Relaxed structures: P63/mmc YSF(0001) on R-3m CdCl2(0001)

2 cells of YSF(0001) on 2 of CdCl2(0001), with [1-210] along [1-210]; the film is strained by −4.6% and −4.6% in the plane and +2.2% along its normal. The learned potential PET-MAD placed the film on the substrate, for up to three pairs of terminations. DFT then relaxed up to 6 Å on each side of the interface, with the rest of the substrate held and the rest of the film rigid, and the same atoms of each slab alone.

The interface (8 Cd, 16 Cl, 12 F, 12 S and 12 Y atoms), relaxed in r2SCAN+rVV10:
60
Lattice="3.8401 0 0 0 6.6513 0 0 0 61.44" pbc="T T F"
Cl 1.917 1.107 6.539
Cl 3.837 4.432 6.539
Cd 1.918 3.325 7.983
Cd 3.838 6.651 7.983
Cl 3.838 2.217 9.418
Cl 1.918 5.542 9.418
Cl 0 0 12.38
Cl 1.92 3.326 12.38
Cd 0 2.217 13.819
Cd 1.92 5.543 13.819
Cl 1.92 1.109 15.259
Cl 0 4.434 15.259
Cl 0 2.217 18.172
Cl 1.92 5.543 18.172
Cd 1.92 1.109 19.611
Cd 0 4.434 19.611
Cl 0 0 21.051
Cl 1.92 3.326 21.051
Cl 0.038 4.497 23.951
Cl 1.959 1.061 24.106
Cd 1.96 3.368 25.3
Cd 0.041 6.622 25.623
Cl 0.041 2.315 26.833
Cl 1.961 5.447 26.905
F 0.044 0.131 28.987
F 1.965 2.704 29.236
Y 0.045 1.93 29.855
S 1.967 0.791 31.742
S 0.047 4 31.834
Y 0.047 6.248 33.271
Y 1.967 2.962 33.414
S 0.047 1.779 34.887
S 1.967 5.218 34.857
F 1.969 0.73 37.618
Y 0.049 1.839 37.617
F 1.97 2.948 37.619
F 0.049 4.056 37.618
Y 1.969 5.165 37.617
F 0.05 6.273 37.619
S 0.043 1.835 40.357
S 1.964 5.161 40.357
Y 1.963 2.944 41.889
Y 0.043 6.27 41.889
S 1.963 0.727 43.421
S 0.043 4.052 43.421
Y 1.959 0.73 46.159
F 0.04 1.839 46.162
F 1.96 2.947 46.161
Y 0.039 4.056 46.159
F 1.96 5.164 46.162
F 0.039 6.273 46.161
S 1.966 0.731 48.899
S 0.046 4.057 48.899
Y 0.047 6.261 50.407
Y 1.966 2.969 50.467
S 0.046 1.787 52.013
S 1.968 5.204 51.957
Y 1.975 0.535 53.987
F 0.056 5.975 54.259
F 0.081 1.585 54.902

The strained slab of P63/mmc YSF(0001) alone (12 F, 12 S and 12 Y atoms), relaxed in r2SCAN+rVV10:
36
Lattice="3.8401 0 0 0 6.6513 0 0 0 40.32" pbc="T T F"
F 0.067 0.199 7.172
F 1.988 2.648 7.358
Y 0.068 1.944 8.086
S 1.988 0.822 9.974
S 0.068 4.029 10.067
Y 0.068 6.277 11.505
Y 1.988 2.991 11.648
S 0.067 1.807 13.12
S 1.988 5.247 13.091
F 1.983 0.747 15.853
Y 0.063 1.855 15.852
F 1.983 2.964 15.854
F 0.063 4.072 15.853
Y 1.983 5.181 15.852
F 0.063 6.29 15.854
S 0.057 1.852 18.592
S 1.977 5.177 18.592
Y 1.977 2.961 20.123
Y 0.057 6.286 20.123
S 1.977 0.743 21.656
S 0.057 4.069 21.656
Y 1.973 0.746 24.394
F 0.053 1.855 24.397
F 1.973 2.963 24.395
Y 0.053 4.072 24.394
F 1.974 5.181 24.397
F 0.053 6.289 24.395
S 1.98 0.748 27.134
S 0.06 4.073 27.134
Y 0.061 6.277 28.641
Y 1.98 2.986 28.701
S 0.059 1.803 30.247
S 1.981 5.22 30.191
Y 1.988 0.551 32.222
F 0.07 5.992 32.493
F 0.094 1.601 33.136
